Relaxed surfaces of CaNi4B (P6/mmm)

Miller indices refer to the conventional cell with roughly a = 5.1 Å, c = 6.8 Å. A slab's termination, or an adsorbate's site, needn't be the most stable one. Unless it was free, the lattice is the bulk crystal's, which may come from another functional.

A (0001) slab (4 B, 4 Ca and 16 Ni atoms), relaxed in RPBE with the first 9 atoms held:
24
Lattice="5.104 0 0 -2.552 4.4202 0 0 0 26.7913" pbc="T T F"
Ca 0 0 12.37
Ni 2.552 1.473 12.37
Ni 0 2.947 12.37
Ni 2.552 0 14.422
Ni -1.276 2.21 14.422
Ni 1.276 2.21 14.422
Ca 0 0 15.826
B 2.552 1.473 15.826
B 0 2.947 15.826
Ni 2.552 0 7.553
Ni -1.276 2.21 7.553
Ni 1.276 2.21 7.553
Ca 0 0 8.812
B 2.552 1.473 8.909
B 0 2.947 8.909
Ni 2.552 0 10.352
Ni -1.276 2.21 10.352
Ni 1.276 2.21 10.352
Ni 2.552 0 17.222
Ni -1.276 2.21 17.222
Ni 1.276 2.21 17.222
Ni 2.552 1.473 19.209
Ni 0 2.947 19.209
Ca 0 0 19.395

A (0001) slab with H added as an adsorbate (4 B, 4 Ca, 1 H and 16 Ni atoms), relaxed in RPBE with the first 18 atoms held:
25
Lattice="5.104 0 0 -2.552 4.4202 0 0 0 26.7913" pbc="T T F"
Ni 2.552 0 6.303
Ni -1.276 2.21 6.303
Ni 1.276 2.21 6.303
Ca 0 0 7.562
B 2.552 1.473 7.659
B 0 2.947 7.659
Ni 2.552 0 9.102
Ni -1.276 2.21 9.102
Ni 1.276 2.21 9.102
Ca 0 0 11.12
Ni 2.552 1.473 11.12
Ni 0 2.947 11.12
Ni 2.552 0 13.172
Ni -1.276 2.21 13.172
Ni 1.276 2.21 13.172
Ca 0 0 14.576
B 2.552 1.473 14.576
B 0 2.947 14.576
Ni -1.276 2.21 15.936
Ni 2.551 0.001 16.004
Ni 1.276 2.211 16.004
Ni 2.694 1.558 17.981
Ni -0.144 2.867 17.981
Ca -0.001 0.002 18.149
H -1.278 2.213 19.026

A (0001) slab with H added as an adsorbate (4 B, 4 Ca, 1 H and 16 Ni atoms), relaxed in RPBE with the first 15 atoms held:
25
Lattice="5.104 0 0 -2.552 4.4202 0 0 0 26.7913" pbc="T T F"
Ca 0 0 6.146
Ni 2.552 1.473 6.332
Ni 0 2.947 6.332
Ni 2.552 0 8.319
Ni -1.276 2.21 8.319
Ni 1.276 2.21 8.319
Ca 0 0 9.716
B 2.552 1.473 9.716
B 0 2.947 9.716
Ni 2.552 0 11.12
Ni -1.276 2.21 11.12
Ni 1.276 2.21 11.12
Ca 0 0 13.172
Ni 2.552 1.473 13.172
Ni 0 2.947 13.172
Ni -1.267 2.216 15.21
Ni 1.267 2.216 15.21
Ni 0 4.409 15.21
B 2.552 1.473 16.57
B 0 2.947 16.648
Ca 0 0 16.719
Ni 2.552 0.045 17.987
Ni 1.315 2.188 17.987
Ni 3.789 2.188 17.987
H 2.552 1.473 19.033

A (0001) slab with H added as an adsorbate (4 B, 4 Ca, 1 H and 16 Ni atoms), relaxed in RPBE with the first 18 atoms held:
25
Lattice="5.104 0 0 -2.552 4.4202 0 0 0 26.7913" pbc="T T F"
Ni 2.552 0 6.303
Ni -1.276 2.21 6.303
Ni 1.276 2.21 6.303
Ca 0 0 7.562
B 2.552 1.473 7.659
B 0 2.947 7.659
Ni 2.552 0 9.102
Ni -1.276 2.21 9.102
Ni 1.276 2.21 9.102
Ca 0 0 11.12
Ni 2.552 1.473 11.12
Ni 0 2.947 11.12
Ni 2.552 0 13.172
Ni -1.276 2.21 13.172
Ni 1.276 2.21 13.172
Ca 0 0 14.576
B 2.552 1.473 14.576
B 0 2.947 14.576
Ni 2.551 0.005 15.957
Ni -1.275 2.211 16.011
Ni 1.28 2.207 15.957
Ni 2.449 1.414 17.942
Ni 0.149 3.033 17.998
Ca 2.547 4.417 18.212
H 0.666 3.332 19.407

A (0001) slab with OH added as an adsorbate (4 B, 4 Ca, 1 H, 16 Ni and 1 O atoms), relaxed in RPBE with the first 18 atoms held:
26
Lattice="5.104 0 0 -2.552 4.4202 0 0 0 26.7913" pbc="T T F"
Ni 2.552 0 6.303
Ni -1.276 2.21 6.303
Ni 1.276 2.21 6.303
Ca 0 0 7.562
B 2.552 1.473 7.659
B 0 2.947 7.659
Ni 2.552 0 9.102
Ni -1.276 2.21 9.102
Ni 1.276 2.21 9.102
Ca 0 0 11.12
Ni 2.552 1.473 11.12
Ni 0 2.947 11.12
Ni 2.552 0 13.172
Ni -1.276 2.21 13.172
Ni 1.276 2.21 13.172
Ca 0 0 14.576
B 2.552 1.473 14.576
B 0 2.947 14.576
Ni 2.557 0 15.937
Ni -1.258 2.214 16.011
Ni 1.294 2.206 16.011
Ni 2.561 1.382 17.989
Ni 0.008 3.036 17.989
Ca 2.532 4.419 18.065
O 0.558 4.418 19.365
H 0.178 4.418 20.256

A (0001) slab with OH added as an adsorbate (4 B, 4 Ca, 1 H, 16 Ni and 1 O atoms), relaxed in RPBE with the first 18 atoms held:
26
Lattice="5.104 0 0 -2.552 4.4202 0 0 0 26.7913" pbc="T T F"
Ni 2.552 0 6.303
Ni -1.276 2.21 6.303
Ni 1.276 2.21 6.303
Ca 0 0 7.562
B 2.552 1.473 7.659
B 0 2.947 7.659
Ni 2.552 0 9.102
Ni -1.276 2.21 9.102
Ni 1.276 2.21 9.102
Ca 0 0 11.12
Ni 2.552 1.473 11.12
Ni 0 2.947 11.12
Ni 2.552 0 13.172
Ni -1.276 2.21 13.172
Ni 1.276 2.21 13.172
Ca 0 0 14.576
B 2.552 1.473 14.576
B 0 2.947 14.576
Ni -1.276 2.21 15.948
Ni 2.552 0 15.994
Ni 1.276 2.21 15.994
Ni 2.534 1.463 17.974
Ni 0.018 2.957 17.974
Ca 0 0 18.133
O -1.276 2.21 19.303
H -1.276 2.21 20.275

A (10-10) slab (4 B, 4 Ca and 16 Ni atoms), relaxed in RPBE with the first 12 atoms held:
24
Lattice="5.104 0 0 0 6.9115 0 0 0 22.387" pbc="T T F"
Ca 0 3.456 6.118
Ca 0 0 6.424
Ni 2.552 1.998 6.361
Ni 2.552 4.914 6.361
B 2.552 3.456 7.654
Ni 2.552 0 7.787
Ni 1.276 2.052 8.47
Ni 3.828 2.052 8.47
Ni 1.276 4.86 8.47
Ni 3.828 4.86 8.47
Ni 0 0 9.207
B 0 3.456 9.207
Ca 2.552 0 10.678
Ni 0 2.022 10.691
Ca 2.552 3.456 10.669
Ni 0 4.889 10.691
B 0 3.456 12.153
Ni 0 0 12.53
Ni 1.274 2.113 12.918
Ni 3.831 2.113 12.918
Ni 1.274 4.799 12.918
Ni 3.831 4.799 12.918
Ni 2.552 0 13.308
B 2.552 3.456 13.451

A (10-10) slab with H added as an adsorbate (4 B, 4 Ca, 1 H and 16 Ni atoms), relaxed in RPBE with the first 12 atoms held:
25
Lattice="5.104 0 0 0 6.9115 0 0 0 22.387" pbc="T T F"
B 2.552 3.456 6.431
Ni 2.552 0 6.579
Ni 1.274 2.112 6.966
Ni 3.83 2.112 6.966
Ni 1.274 4.8 6.966
Ni 3.83 4.8 6.966
Ni 0 0 7.361
B 0 3.456 7.723
Ca 2.552 0 9.207
Ni 0 2.052 9.207
Ca 2.552 3.456 9.207
Ni 0 4.86 9.207
Ni 5.103 0 10.675
B 5.102 3.456 10.667
Ni 1.248 2.036 11.429
Ni 3.851 2.035 11.428
Ni 1.248 4.876 11.429
Ni 3.851 4.876 11.428
B 2.55 3.456 12.108
Ni 2.55 0 12.21
Ca 5.102 0 13.472
Ni 2.547 2.138 13.561
Ni 2.547 4.774 13.561
Ca 5.099 3.456 13.749
H 2.549 3.456 14.655

A (10-10) slab with H added as an adsorbate (4 B, 4 Ca, 1 H and 16 Ni atoms), relaxed in RPBE with the first 12 atoms held:
25
Lattice="5.104 0 0 0 6.9115 0 0 0 22.387" pbc="T T F"
B 2.552 3.456 6.431
Ni 2.552 0 6.579
Ni 1.274 2.112 6.966
Ni 3.83 2.112 6.966
Ni 1.274 4.8 6.966
Ni 3.83 4.8 6.966
Ni 0 0 7.361
B 0 3.456 7.723
Ca 2.552 0 9.207
Ni 0 2.052 9.207
Ca 2.552 3.456 9.207
Ni 0 4.86 9.207
B 5.087 3.458 10.659
Ni 5.1 6.907 10.734
Ni 1.232 2.081 11.445
Ni 3.839 2.072 11.448
Ni 3.829 4.843 11.406
Ni 1.24 4.838 11.503
Ni 2.493 0.013 12.051
B 2.536 3.453 12.263
Ni 2.514 1.955 13.518
Ca 5.018 6.868 13.535
Ni 2.637 4.968 13.554
Ca 5.08 3.472 13.818
H 3.626 5.141 14.793

A (10-10) slab with OH added as an adsorbate (4 B, 4 Ca, 1 H, 16 Ni and 1 O atoms), relaxed in RPBE with the first 12 atoms held:
26
Lattice="5.104 0 0 0 6.9115 0 0 0 22.387" pbc="T T F"
B 2.552 3.456 6.431
Ni 2.552 0 6.579
Ni 1.274 2.112 6.966
Ni 3.83 2.112 6.966
Ni 1.274 4.8 6.966
Ni 3.83 4.8 6.966
Ni 0 0 7.361
B 0 3.456 7.723
Ca 2.552 0 9.207
Ni 0 2.052 9.207
Ca 2.552 3.456 9.207
Ni 0 4.86 9.207
Ni 5.091 0.004 10.742
B 5.091 3.454 10.663
Ni 3.828 2.073 11.404
Ni 1.237 4.838 11.438
Ni 3.84 4.839 11.446
Ni 1.242 2.075 11.504
Ni 2.507 6.904 12.045
B 2.533 3.46 12.264
Ni 2.519 4.968 13.512
Ca 5.047 0.041 13.574
Ni 2.62 1.976 13.552
Ca 0.003 3.439 13.847
O 4.051 1.67 14.965
H 3.712 1.631 15.872

A (10-10) slab with OH added as an adsorbate (4 B, 4 Ca, 1 H, 16 Ni and 1 O atoms), relaxed in RPBE with the first 12 atoms held:
26
Lattice="5.104 0 0 0 6.9115 0 0 0 22.387" pbc="T T F"
B 2.552 3.456 6.431
Ni 2.552 0 6.579
Ni 1.274 2.112 6.966
Ni 3.83 2.112 6.966
Ni 1.274 4.8 6.966
Ni 3.83 4.8 6.966
Ni 0 0 7.361
B 0 3.456 7.723
Ca 2.552 0 9.207
Ni 0 2.052 9.207
Ca 2.552 3.456 9.207
Ni 0 4.86 9.207
Ni 0 0.002 10.741
B 0 3.454 10.66
Ni 1.255 2.069 11.444
Ni 3.849 2.069 11.444
Ni 1.247 4.842 11.435
Ni 3.857 4.842 11.435
Ni 2.552 6.904 12.066
B 2.552 3.47 12.237
Ni 2.552 2.001 13.504
Ni 2.552 4.939 13.509
Ca 0 0.026 13.606
Ca 0 3.411 13.907
O 0 1.598 15.221
H 0 1.506 16.184

A (10-10) slab (4 B, 4 Ca and 16 Ni atoms), relaxed in RPBE with the first 12 atoms held:
24
Lattice="5.104 0 0 0 6.9115 0 0 0 22.387" pbc="T T F"
B 2.552 3.456 6.431
Ni 2.552 0 6.579
Ni 1.274 2.112 6.966
Ni 3.83 2.112 6.966
Ni 1.274 4.8 6.966
Ni 3.83 4.8 6.966
Ni 0 0 7.361
B 0 3.456 7.723
Ca 2.552 0 9.207
Ni 0 2.052 9.207
Ca 2.552 3.456 9.207
Ni 0 4.86 9.207
Ni 0.001 0 10.7
B 0.003 3.456 10.662
Ni 1.253 2.065 11.446
Ni 3.855 2.067 11.445
Ni 1.254 4.847 11.447
Ni 3.856 4.844 11.446
Ni 2.558 0 12.101
B 2.554 3.457 12.25
Ca 0.007 0.001 13.486
Ni 2.555 1.991 13.533
Ni 2.556 4.922 13.538
Ca 0.002 3.455 13.815

A (0001) slab with H added as an adsorbate (12 B, 12 Ca, 1 H and 48 Ni atoms), relaxed in r2SCAN with the first 36 atoms held:
73
Lattice="0 8.6515 0 -7.4924 4.3257 0 0 0 26.5749" pbc="T T F"
Ni -3.746 2.163 6.294
Ni -1.249 2.163 6.294
Ni -4.995 4.326 6.294
Ni 0 4.326 6.294
Ni -6.244 6.489 6.294
Ni -3.746 6.489 6.294
Ni -1.249 6.489 6.294
Ni -2.497 8.651 6.294
Ni -6.244 10.814 6.294
Ca 0 0 7.541
Ca -2.497 4.326 7.541
Ca -4.995 8.651 7.541
B -2.497 1.442 7.64
B -4.995 2.884 7.64
B 0 2.884 7.64
B -4.995 5.768 7.64
B 0 5.768 7.64
B -2.497 7.21 7.64
Ni -3.746 2.163 9.071
Ni -1.249 2.163 9.071
Ni -4.995 4.326 9.071
Ni 0 4.326 9.071
Ni -6.244 6.489 9.071
Ni -3.746 6.489 9.071
Ni -1.249 6.489 9.071
Ni -2.497 8.651 9.071
Ni -6.244 10.814 9.071
Ca 0 0 11.039
Ni -2.497 1.442 11.039
Ni -4.995 2.884 11.039
Ni 0 2.884 11.039
Ca -2.497 4.326 11.039
Ni -4.995 5.768 11.039
Ni 0 5.768 11.039
Ni -2.497 7.21 11.039
Ca -4.995 8.651 11.039
Ni -1.245 2.163 13.029
Ni -5.001 4.326 13.037
Ni 0 4.326 13.043
Ni -6.248 6.489 13.029
Ni -1.245 6.489 13.029
Ni -2.491 8.651 13.037
Ni -6.248 10.814 13.029
Ni -3.746 2.163 13.052
Ni -3.746 6.489 13.052
Ca 0 0 14.442
B -2.471 1.439 14.419
B 0 2.86 14.434
B -5.021 5.765 14.419
B 0 5.792 14.434
B -2.471 7.213 14.419
B -5.021 11.538 14.419
Ca -2.488 4.326 14.451
Ca -5.004 8.651 14.451
Ni -3.746 2.163 15.749
Ni -3.746 6.489 15.749
Ni -4.999 4.326 15.808
Ni 0 4.326 15.759
Ni -2.493 8.651 15.808
Ni -1.241 2.154 15.854
Ni -6.252 6.48 15.854
Ni -1.241 6.498 15.854
Ni -6.252 10.823 15.854
Ni -4.835 2.889 17.728
Ni -4.835 5.763 17.728
Ni -2.657 7.214 17.728
Ni -2.657 10.089 17.728
Ni 0 3.035 17.758
Ni 0 5.617 17.758
Ca 0 0 17.921
Ca -2.449 4.326 18.041
Ca -5.043 8.651 18.041
H 0 4.326 18.798

A (0001) slab with H added as an adsorbate (12 B, 12 Ca, 1 H and 48 Ni atoms), relaxed in r2SCAN with the first 36 atoms held:
73
Lattice="0 8.6515 0 -7.4924 4.3257 0 0 0 26.5749" pbc="T T F"
Ni -3.746 2.163 6.294
Ni -1.249 2.163 6.294
Ni -4.995 4.326 6.294
Ni 0 4.326 6.294
Ni -6.244 6.489 6.294
Ni -3.746 6.489 6.294
Ni -1.249 6.489 6.294
Ni -2.497 8.651 6.294
Ni -6.244 10.814 6.294
Ca 0 0 7.541
Ca -2.497 4.326 7.541
Ca -4.995 8.651 7.541
B -2.497 1.442 7.64
B -4.995 2.884 7.64
B 0 2.884 7.64
B -4.995 5.768 7.64
B 0 5.768 7.64
B -2.497 7.21 7.64
Ni -3.746 2.163 9.071
Ni -1.249 2.163 9.071
Ni -4.995 4.326 9.071
Ni 0 4.326 9.071
Ni -6.244 6.489 9.071
Ni -3.746 6.489 9.071
Ni -1.249 6.489 9.071
Ni -2.497 8.651 9.071
Ni -6.244 10.814 9.071
Ca 0 0 11.039
Ni -2.497 1.442 11.039
Ni -4.995 2.884 11.039
Ni 0 2.884 11.039
Ca -2.497 4.326 11.039
Ni -4.995 5.768 11.039
Ni 0 5.768 11.039
Ni -2.497 7.21 11.039
Ca -4.995 8.651 11.039
Ni -3.744 2.164 12.971
Ni -3.748 6.493 12.969
Ni -7.491 8.652 12.97
Ni -1.244 2.159 13.063
Ni -5.001 4.33 13.071
Ni -6.243 6.487 13.077
Ni -1.248 6.496 13.071
Ni -2.494 8.651 13.077
Ni -6.246 10.821 13.071
B -2.572 1.491 14.424
B -4.914 2.841 14.418
B -0.003 2.975 14.424
Ca -2.496 4.326 14.403
B 0 5.677 14.418
B -4.912 5.817 14.423
B -2.58 7.163 14.424
Ca -4.995 8.656 14.408
Ca -0.005 0.011 14.666
Ni -1.284 2.228 15.726
Ni -4.928 4.328 15.715
Ni -1.28 6.434 15.714
Ni -6.213 6.56 15.733
Ni -2.572 8.661 15.734
Ni -6.211 10.762 15.714
Ni -3.747 2.166 15.968
Ni -3.746 6.49 15.968
Ni -7.491 8.656 15.968
Ni -5.436 3.141 17.69
Ni -5.412 5.505 17.698
Ni -7.479 6.725 17.729
Ni -2.057 7.441 17.7
Ni -2.072 9.839 17.722
Ni -7.489 10.609 17.691
Ca -2.478 4.305 17.888
Ca -4.993 8.649 17.887
H -1.239 2.144 18.777
Ca -0.008 0.026 19.242

A (0001) slab (12 B, 12 Ca and 48 Ni atoms), relaxed in r2SCAN with the first 36 atoms held:
72
Lattice="0 8.6515 0 -7.4924 4.3257 0 0 0 26.5749" pbc="T T F"
Ni -3.746 2.163 6.294
Ni -1.249 2.163 6.294
Ni -4.995 4.326 6.294
Ni 0 4.326 6.294
Ni -6.244 6.489 6.294
Ni -3.746 6.489 6.294
Ni -1.249 6.489 6.294
Ni -2.497 8.651 6.294
Ni -6.244 10.814 6.294
Ca 0 0 7.541
Ca -2.497 4.326 7.541
Ca -4.995 8.651 7.541
B -2.497 1.442 7.64
B -4.995 2.884 7.64
B 0 2.884 7.64
B -4.995 5.768 7.64
B 0 5.768 7.64
B -2.497 7.21 7.64
Ni -3.746 2.163 9.071
Ni -1.249 2.163 9.071
Ni -4.995 4.326 9.071
Ni 0 4.326 9.071
Ni -6.244 6.489 9.071
Ni -3.746 6.489 9.071
Ni -1.249 6.489 9.071
Ni -2.497 8.651 9.071
Ni -6.244 10.814 9.071
Ca 0 0 11.039
Ni -2.497 1.442 11.039
Ni -4.995 2.884 11.039
Ni 0 2.884 11.039
Ca -2.497 4.326 11.039
Ni -4.995 5.768 11.039
Ni 0 5.768 11.039
Ni -2.497 7.21 11.039
Ca -4.995 8.651 11.039
Ni -3.746 2.163 12.968
Ni 0 4.326 12.968
Ni -3.746 6.489 12.968
Ni -1.246 2.159 13.072
Ni -5 4.326 13.072
Ni -6.246 6.484 13.072
Ni -1.247 6.493 13.072
Ni -2.493 8.651 13.072
Ni -6.246 10.818 13.072
B -2.581 1.49 14.424
B -4.911 2.835 14.424
B 0 2.98 14.424
Ca -2.498 4.326 14.408
B 0 5.671 14.424
B -4.911 5.816 14.424
B -2.581 7.161 14.424
Ca -4.995 8.652 14.409
Ca 0 0 14.66
Ni -1.282 2.221 15.717
Ni -4.927 4.325 15.718
Ni -1.283 6.429 15.718
Ni -6.21 6.547 15.718
Ni -2.565 8.651 15.718
Ni -6.21 10.755 15.718
Ni -3.745 2.162 15.981
Ni 0 4.325 15.981
Ni -3.747 6.489 15.982
Ni 0.001 2.354 17.7
Ni -5.45 5.503 17.7
Ni 0 6.292 17.7
Ni -2.043 7.471 17.7
Ni -2.04 9.828 17.7
Ni -5.449 11.797 17.7
Ca -2.497 4.324 17.894
Ca -4.995 8.651 17.895
Ca -7.491 12.974 19.304

A (0001) slab with Cl added as an adsorbate (12 B, 12 Ca, 1 Cl and 48 Ni atoms), relaxed in r2SCAN with the first 36 atoms held:
73
Lattice="0 8.6515 0 -7.4924 4.3257 0 0 0 26.5749" pbc="T T F"
Ni -3.746 2.163 6.294
Ni -1.249 2.163 6.294
Ni -4.995 4.326 6.294
Ni 0 4.326 6.294
Ni -6.244 6.489 6.294
Ni -3.746 6.489 6.294
Ni -1.249 6.489 6.294
Ni -2.497 8.651 6.294
Ni -6.244 10.814 6.294
Ca 0 0 7.541
Ca -2.497 4.326 7.541
Ca -4.995 8.651 7.541
B -2.497 1.442 7.64
B -4.995 2.884 7.64
B 0 2.884 7.64
B -4.995 5.768 7.64
B 0 5.768 7.64
B -2.497 7.21 7.64
Ni -3.746 2.163 9.071
Ni -1.249 2.163 9.071
Ni -4.995 4.326 9.071
Ni 0 4.326 9.071
Ni -6.244 6.489 9.071
Ni -3.746 6.489 9.071
Ni -1.249 6.489 9.071
Ni -2.497 8.651 9.071
Ni -6.244 10.814 9.071
Ca 0 0 11.039
Ni -2.497 1.442 11.039
Ni -4.995 2.884 11.039
Ni 0 2.884 11.039
Ca -2.497 4.326 11.039
Ni -4.995 5.768 11.039
Ni 0 5.768 11.039
Ni -2.497 7.21 11.039
Ca -4.995 8.651 11.039
Ni -3.736 2.159 13.034
Ni -1.249 2.163 13.039
Ni -4.995 4.326 13.047
Ni -0.002 4.315 13.034
Ni -6.254 6.493 13.034
Ni -3.75 6.495 13.037
Ni -1.249 6.489 13.047
Ni -2.496 8.663 13.034
Ni -6.24 10.808 13.037
Ca -0.009 0.015 14.446
Ca -2.489 4.311 14.446
B -5.01 5.787 14.409
B -2.507 7.232 14.409
Ca -4.995 8.651 14.435
B -7.483 10.071 14.409
B -4.98 11.516 14.409
B -7.488 7.212 14.454
B -2.502 10.091 14.454
Ni -4.995 4.326 15.749
Ni -1.249 6.489 15.749
Ni -1.249 2.163 15.828
Ni -3.747 6.491 15.778
Ni -6.243 10.812 15.778
Ni -6.238 6.502 15.856
Ni -7.478 8.65 15.856
Ni -2.512 8.653 15.856
Ni -3.752 10.801 15.856
Ni -5.142 3.01 17.72
Ni -4.848 5.642 17.72
Ni -0.036 5.958 17.72
Ni -2.462 7.02 17.72
Ni -7.478 7.218 17.789
Ni -2.512 10.085 17.789
Ca -4.995 8.651 17.907
Ca -0.044 0.076 17.996
Ca -2.454 4.25 17.996
Cl -1.249 2.163 19.525

A (0001) slab with Cl added as an adsorbate (12 B, 12 Ca, 1 Cl and 48 Ni atoms), relaxed in r2SCAN with the first 36 atoms held:
73
Lattice="0 8.6515 0 -7.4924 4.3257 0 0 0 26.5749" pbc="T T F"
Ni -3.746 2.163 6.294
Ni -1.249 2.163 6.294
Ni -4.995 4.326 6.294
Ni 0 4.326 6.294
Ni -6.244 6.489 6.294
Ni -3.746 6.489 6.294
Ni -1.249 6.489 6.294
Ni -2.497 8.651 6.294
Ni -6.244 10.814 6.294
Ca 0 0 7.541
Ca -2.497 4.326 7.541
Ca -4.995 8.651 7.541
B -2.497 1.442 7.64
B -4.995 2.884 7.64
B 0 2.884 7.64
B -4.995 5.768 7.64
B 0 5.768 7.64
B -2.497 7.21 7.64
Ni -3.746 2.163 9.071
Ni -1.249 2.163 9.071
Ni -4.995 4.326 9.071
Ni 0 4.326 9.071
Ni -6.244 6.489 9.071
Ni -3.746 6.489 9.071
Ni -1.249 6.489 9.071
Ni -2.497 8.651 9.071
Ni -6.244 10.814 9.071
Ca 0 0 11.039
Ni -2.497 1.442 11.039
Ni -4.995 2.884 11.039
Ni 0 2.884 11.039
Ca -2.497 4.326 11.039
Ni -4.995 5.768 11.039
Ni 0 5.768 11.039
Ni -2.497 7.21 11.039
Ca -4.995 8.651 11.039
Ni -3.733 2.163 13.043
Ni -1.235 2.165 13.029
Ni -5.003 4.334 13.036
Ni 0 4.308 13.046
Ni -6.258 6.491 13.029
Ni -3.759 6.489 13.043
Ni -1.247 6.48 13.032
Ni -2.49 8.66 13.036
Ni -6.246 10.806 13.032
B -2.463 1.453 14.425
B -4.999 2.887 14.389
B -5.029 5.778 14.425
B 0 5.754 14.408
B -2.493 7.213 14.389
Ca 0 0.013 14.465
B 0 2.869 14.481
Ca -2.487 4.315 14.456
Ca -5.006 8.641 14.456
Ni -4.998 4.318 15.781
Ni 0 4.324 15.845
Ni -3.741 6.487 15.756
Ni -1.249 6.486 15.768
Ni -2.495 8.644 15.781
Ni -6.243 10.811 15.768
Ni -3.752 10.813 15.756
Ni -1.253 2.156 15.885
Ni -6.239 6.481 15.885
Ni -4.655 5.608 17.711
Ni 0 6.047 17.711
Ni -2.501 7.166 17.722
Ni -2.837 9.933 17.711
Ni -4.991 11.491 17.722
Ni 0 2.971 17.791
Ca 0 0.195 18.098
Ca -2.357 4.204 18.065
Ca -5.135 8.529 18.065
Cl 0 2.443 19.879

A (0001) slab with Cl added as an adsorbate (12 B, 12 Ca, 1 Cl and 48 Ni atoms), relaxed in r2SCAN with the first 36 atoms held:
73
Lattice="0 8.6515 0 -7.4924 4.3257 0 0 0 26.5749" pbc="T T F"
Ni -3.746 2.163 6.294
Ni -1.249 2.163 6.294
Ni -4.995 4.326 6.294
Ni 0 4.326 6.294
Ni -6.244 6.489 6.294
Ni -3.746 6.489 6.294
Ni -1.249 6.489 6.294
Ni -2.497 8.651 6.294
Ni -6.244 10.814 6.294
Ca 0 0 7.541
Ca -2.497 4.326 7.541
Ca -4.995 8.651 7.541
B -2.497 1.442 7.64
B -4.995 2.884 7.64
B 0 2.884 7.64
B -4.995 5.768 7.64
B 0 5.768 7.64
B -2.497 7.21 7.64
Ni -3.746 2.163 9.071
Ni -1.249 2.163 9.071
Ni -4.995 4.326 9.071
Ni 0 4.326 9.071
Ni -6.244 6.489 9.071
Ni -3.746 6.489 9.071
Ni -1.249 6.489 9.071
Ni -2.497 8.651 9.071
Ni -6.244 10.814 9.071
Ca 0 0 11.039
Ni -2.497 1.442 11.039
Ni -4.995 2.884 11.039
Ni 0 2.884 11.039
Ca -2.497 4.326 11.039
Ni -4.995 5.768 11.039
Ni 0 5.768 11.039
Ni -2.497 7.21 11.039
Ca -4.995 8.651 11.039
Ni -3.735 2.164 13.037
Ni -1.235 2.171 13.034
Ni -5.002 4.335 13.037
Ni 0 4.31 13.034
Ni -6.257 6.496 13.034
Ni -3.758 6.49 13.037
Ni -1.244 6.478 13.037
Ni -2.49 8.661 13.037
Ni -6.248 10.804 13.037
B -2.472 1.456 14.419
B -4.995 2.884 14.387
B 0 5.739 14.419
B -5.02 5.782 14.419
B -2.497 7.21 14.387
Ca 0 0.014 14.465
B 0 2.884 14.48
Ca -2.485 4.319 14.465
Ca -5.007 8.645 14.465
Ni -3.748 2.166 15.768
Ni -4.997 4.322 15.768
Ni -3.744 6.492 15.768
Ni -1.253 6.489 15.768
Ni -2.495 8.648 15.768
Ni -6.24 10.814 15.768
Ni -1.253 2.16 15.872
Ni 0 4.331 15.872
Ni -6.239 6.486 15.872
Ni -4.995 2.884 17.726
Ni -4.669 5.58 17.713
Ni 0 6.143 17.713
Ni -2.497 7.21 17.726
Ni -2.823 9.905 17.713
Ni 0 2.884 17.781
Ca 0 0.214 18.104
Ca -2.312 4.219 18.104
Ca -5.181 8.544 18.104
Cl 0 2.884 19.922

A (0001) slab with Cl added as an adsorbate (12 B, 12 Ca, 1 Cl and 48 Ni atoms), relaxed in r2SCAN with the first 36 atoms held:
73
Lattice="0 8.6515 0 -7.4924 4.3257 0 0 0 26.5749" pbc="T T F"
Ni -3.746 2.163 6.294
Ni -1.249 2.163 6.294
Ni -4.995 4.326 6.294
Ni 0 4.326 6.294
Ni -6.244 6.489 6.294
Ni -3.746 6.489 6.294
Ni -1.249 6.489 6.294
Ni -2.497 8.651 6.294
Ni -6.244 10.814 6.294
Ca 0 0 7.541
Ca -2.497 4.326 7.541
Ca -4.995 8.651 7.541
B -2.497 1.442 7.64
B -4.995 2.884 7.64
B 0 2.884 7.64
B -4.995 5.768 7.64
B 0 5.768 7.64
B -2.497 7.21 7.64
Ni -3.746 2.163 9.071
Ni -1.249 2.163 9.071
Ni -4.995 4.326 9.071
Ni 0 4.326 9.071
Ni -6.244 6.489 9.071
Ni -3.746 6.489 9.071
Ni -1.249 6.489 9.071
Ni -2.497 8.651 9.071
Ni -6.244 10.814 9.071
Ca 0 0 11.039
Ni -2.497 1.442 11.039
Ni -4.995 2.884 11.039
Ni 0 2.884 11.039
Ca -2.497 4.326 11.039
Ni -4.995 5.768 11.039
Ni 0 5.768 11.039
Ni -2.497 7.21 11.039
Ca -4.995 8.651 11.039
Ni -3.743 6.484 12.975
Ni -7.491 8.656 12.973
Ni -3.75 10.816 12.973
Ni -1.245 2.157 13.065
Ni -4.996 4.322 13.078
Ni -6.24 6.479 13.066
Ni -1.245 6.487 13.078
Ni -2.49 8.644 13.066
Ni -6.246 10.819 13.055
Ca -2.495 4.323 14.408
B -4.918 5.802 14.421
B -2.565 7.16 14.421
B -7.488 7.298 14.41
Ca -4.997 8.656 14.409
B -7.476 10.015 14.432
B -2.574 10.135 14.409
B -4.935 11.483 14.432
Ca -7.483 12.962 14.658
Ni -1.279 2.216 15.703
Ni -6.212 6.542 15.706
Ni -2.558 8.652 15.706
Ni -4.929 4.301 15.753
Ni -1.259 6.42 15.753
Ni -6.208 10.753 15.767
Ni -3.74 6.48 15.944
Ni -7.485 8.647 15.957
Ni -3.745 10.807 15.955
Ni -2.072 1.208 17.676
Ni -0.01 2.393 17.676
Ni -5.428 5.569 17.689
Ni -2.105 7.49 17.688
Ni -5.316 3.134 17.753
Ni -0.054 6.175 17.752
Ca -2.501 4.335 17.87
Ca -4.959 8.592 17.909
Ca -0.003 0.009 19.199
Cl -6.121 10.603 19.585

A (10-10) slab (4 B, 4 Ca and 16 Ni atoms), relaxed in r2SCAN with the first 12 atoms held:
24
Lattice="4.9949 0 0 0 6.7755 0 0 0 22.2296" pbc="T T F"
B 2.497 3.388 6.398
Ni 2.497 0 6.592
Ni 1.248 2.06 6.95
Ni 3.747 2.06 6.95
Ni 1.248 4.716 6.95
Ni 3.747 4.716 6.95
Ni 0 0 7.331
B 0 3.388 7.693
Ca 2.497 0 9.144
Ni 0 1.996 9.144
Ca 2.497 3.388 9.144
Ni 0 4.779 9.144
Ni 0 0 10.607
B 0 3.388 10.567
Ni 1.223 2.011 11.332
Ni 3.772 2.011 11.332
Ni 1.223 4.765 11.332
Ni 3.772 4.765 11.332
Ni 2.497 0 11.963
B 2.497 3.388 12.133
Ca 0 0 13.339
Ni 2.497 1.929 13.372
Ni 2.497 4.846 13.372
Ca 0 3.388 13.674
